Relaxed structures: SrTiO3/SrSnO3 on LaAl0.25Sc0.75O3(001)

Each layer is strained to the substrate's lattice, and an alloy is one ordered cell. In a superlattice, the layers' middles were held while the interfaces relaxed.

A superlattice of the two layers (O72Sn11Sr24Ti13), relaxed in r2SCAN:
120
Lattice="5.64 0 0 0 5.64 0 0 0 47.5809" pbc="T T T"
Ti 2.816 2.78 0.068
Sn 0.005 5.608 0.061
O 4.277 1.501 0.238
O 4.121 4.254 0.227
Sr 0.004 2.773 2.009
O 2.556 2.835 2.021
Sr 2.827 5.583 2.008
O 0.299 0.021 2.073
O 3.979 1.171 3.856
O 4.477 3.994 3.852
Sn 5.631 0.015 4.107
Sn 2.826 2.834 4.085
O 1.164 1.666 4.317
O 1.652 4.482 4.319
Sr 2.791 0.155 6.137
O 3.148 2.764 6.14
Sr 0.026 2.973 6.138
O 5.309 5.585 6.146
O 1.184 1.635 7.926
O 1.636 4.455 7.926
Sn 0 0 8.191
Sn 2.82 2.82 8.191
O 4.004 1.185 8.455
O 4.456 4.005 8.455
O 0.341 0.062 10.238
Sr 5.612 2.668 10.238
O 2.479 2.882 10.238
Sr 2.848 5.488 10.238
O 4.004 1.185 12.022
O 4.456 4.005 12.022
Sn 0 0 12.286
Sn 2.82 2.82 12.286
O 1.184 1.635 12.55
O 1.636 4.455 12.55
Sr 2.792 0.152 14.334
O 3.161 2.758 14.334
Sr 0.028 2.972 14.334
O 5.299 5.578 14.334
O 1.182 1.636 16.123
O 1.638 4.456 16.122
Sn 2.822 2.819 16.381
Sn 5.638 5.639 16.381
O 4 1.18 16.643
O 4.461 3.999 16.643
O 0.324 0.055 18.429
Sr 5.614 2.668 18.439
O 2.497 2.878 18.43
Sr 2.846 5.488 18.438
O 3.982 1.156 20.262
O 4.48 3.976 20.266
Sn 2.812 2.812 20.478
Sn 0.01 5.633 20.477
O 1.148 1.665 20.712
O 1.673 4.485 20.716
O 3.069 2.764 22.53
O 5.396 5.595 22.531
Sr 2.818 0.115 22.571
Sr 0.001 2.934 22.568
O 1.383 1.398 24.33
O 1.442 4.216 24.321
Ti 2.823 2.963 24.45
Ti 5.622 0.142 24.452
O 4.248 1.388 24.609
O 4.216 4.213 24.597
Sr 2.775 0.072 26.396
O 2.662 2.802 26.378
Sr 5.609 2.896 26.39
O 0.2 5.605 26.379
O 4.297 1.426 28.188
O 4.237 4.273 28.199
Ti 5.531 0.029 28.294
Ti 2.705 2.845 28.314
O 1.468 1.401 28.419
O 1.426 4.195 28.427
O 5.508 0.003 30.234
O 2.997 2.816 30.236
Sr 5.598 2.827 30.246
Sr 2.788 0.006 30.252
O 1.41 1.41 32.062
O 1.41 4.23 32.062
Ti 0 0 32.162
Ti 2.82 2.82 32.162
O 4.23 1.41 32.261
O 4.23 4.23 32.261
O 0.146 0 34.089
Sr 2.816 0 34.089
Sr 0.004 2.82 34.089
O 2.674 2.82 34.089
O 4.23 1.41 35.917
O 4.23 4.23 35.917
Ti 0 0 36.016
Ti 2.82 2.82 36.016
O 1.41 1.41 36.115
O 1.41 4.23 36.115
Sr 2.824 0 37.944
O 5.494 0 37.944
O 2.966 2.82 37.944
Sr 5.636 2.82 37.944
O 1.394 1.375 39.765
O 1.426 4.197 39.763
Ti 0.002 0.086 39.869
Ti 2.817 2.908 39.884
O 4.236 1.36 39.985
O 4.229 4.183 39.983
Sr 0.012 2.803 41.791
O 2.643 2.814 41.803
O 0.179 5.629 41.804
Sr 2.814 5.628 41.793
O 4.245 1.456 43.585
O 4.218 4.27 43.594
Ti 5.634 5.504 43.717
Ti 2.837 2.683 43.751
O 1.461 1.4 43.859
O 1.366 4.22 43.865
O 5.405 0.04 45.63
Sr 0.008 2.722 45.638
Sr 2.817 5.529 45.641
O 3.037 2.832 45.675
O 1.355 4.085 47.447
O 1.54 1.33 47.458
